Relaxed point defects in Sc5SiS4 (I4/m)

Each is one defect in a periodic cell, named by the atoms that it adds and removes. Nearby atoms may have rearranged, and its site needn't be the most stable one. Unless it was free, the lattice is the bulk crystal's, which may come from another functional.

One interstitial Cl atom (ClS32Sc40Si8), relaxed in r2SCAN with the lattice free:
81
Lattice="-8.3677 8.4003 -0.0217 8.3557 0.0154 -10.5841 16.6865 -16.7947 -21.1634" pbc="T T T"
Sc 17.462 -10.834 -29.174
S 21.695 -15.09 -29.094
S 17.32 -10.847 -26.623
S 14.161 -9.192 -26.465
Sc 13.322 -6.648 -26.477
Sc 18.422 -13.288 -26.376
S 19.648 -11.455 -25.039
Sc 17.429 -10.94 -23.899
S 15.022 -11.774 -23.826
Sc 14.256 -9.245 -23.818
Sc 10.839 -7.591 -23.817
S 13.424 -6.843 -23.802
S 18.275 -13.593 -23.69
Sc 12.707 -4.497 -23.744
Si 12.52 -12.563 -21.184
Sc 15.014 -11.754 -21.163
Sc 11.714 -10.074 -21.227
S 14.206 -9.206 -21.182
Sc 8.343 -8.358 -21.171
S 10.871 -7.539 -21.17
S 9.201 -2.49 -21.214
S 15.864 -14.236 -21.141
Sc 13.355 -6.678 -21.126
Sc 10.044 -4.992 -21.145
S 11.691 -10.017 -18.685
Sc 14.243 -9.161 -18.555
S 6.694 -3.317 -18.556
Sc 12.529 -12.575 -18.535
Si 8.331 -8.349 -18.533
Sc 10.813 -7.503 -18.538
S 13.358 -6.696 -18.505
Sc 7.514 -5.872 -18.529
S 9.986 -4.984 -18.515
Sc 9.168 -2.44 -18.522
Sc 11.752 -9.939 -16.249
Si 4.262 -4.193 -15.968
Sc 8.339 -8.345 -15.882
S 10.871 -7.521 -15.872
S 7.515 -5.838 -15.879
Sc 10.034 -4.995 -15.879
Si 12.505 -4.167 -15.867
Sc 6.702 -3.359 -15.925
S 9.191 -2.482 -15.886
S 5.82 -0.792 -15.875
Sc 4.985 1.761 -15.885
Sc 2.386 1.115 -13.251
Si 8.395 -8.408 -13.23
Sc 7.553 -5.898 -13.219
S 9.978 -4.906 -13.212
S 6.677 -3.329 -13.244
Sc 9.16 -2.459 -13.24
Sc 6.011 -0.734 -13.209
S 5.013 1.738 -13.228
Cl 3.513 -1.046 -12.738
S 7.535 -5.834 -10.57
Si 4.169 -4.174 -10.572
Sc 6.647 -3.356 -10.585
Sc 0.001 0.042 -10.59
Sc 4.997 1.771 -10.561
Sc 1.693 3.454 -10.579
S 0.817 5.918 -10.624
S 5.868 -0.788 -10.536
S 2.498 0.937 -10.521
Sc 3.37 -1.69 -10.334
Sc -0.846 2.522 -7.952
S -1.686 5.066 -7.973
Sc 4.174 -4.196 -7.919
Sc 5.885 -0.771 -7.908
Si -0.006 0.036 -7.942
Sc 2.455 0.888 -7.892
S 1.644 3.422 -7.922
S 3.349 -1.626 -7.842
Sc 3.364 -1.695 -5.275
Sc -0.013 0.034 -5.294
S 2.518 0.882 -5.269
S -0.811 2.566 -5.298
Sc -1.763 5.016 -5.343
Sc -4.187 4.236 -2.671
S -4.997 6.743 -2.67
Si 0.052 0.023 -2.64
Sc -0.85 2.474 -2.631
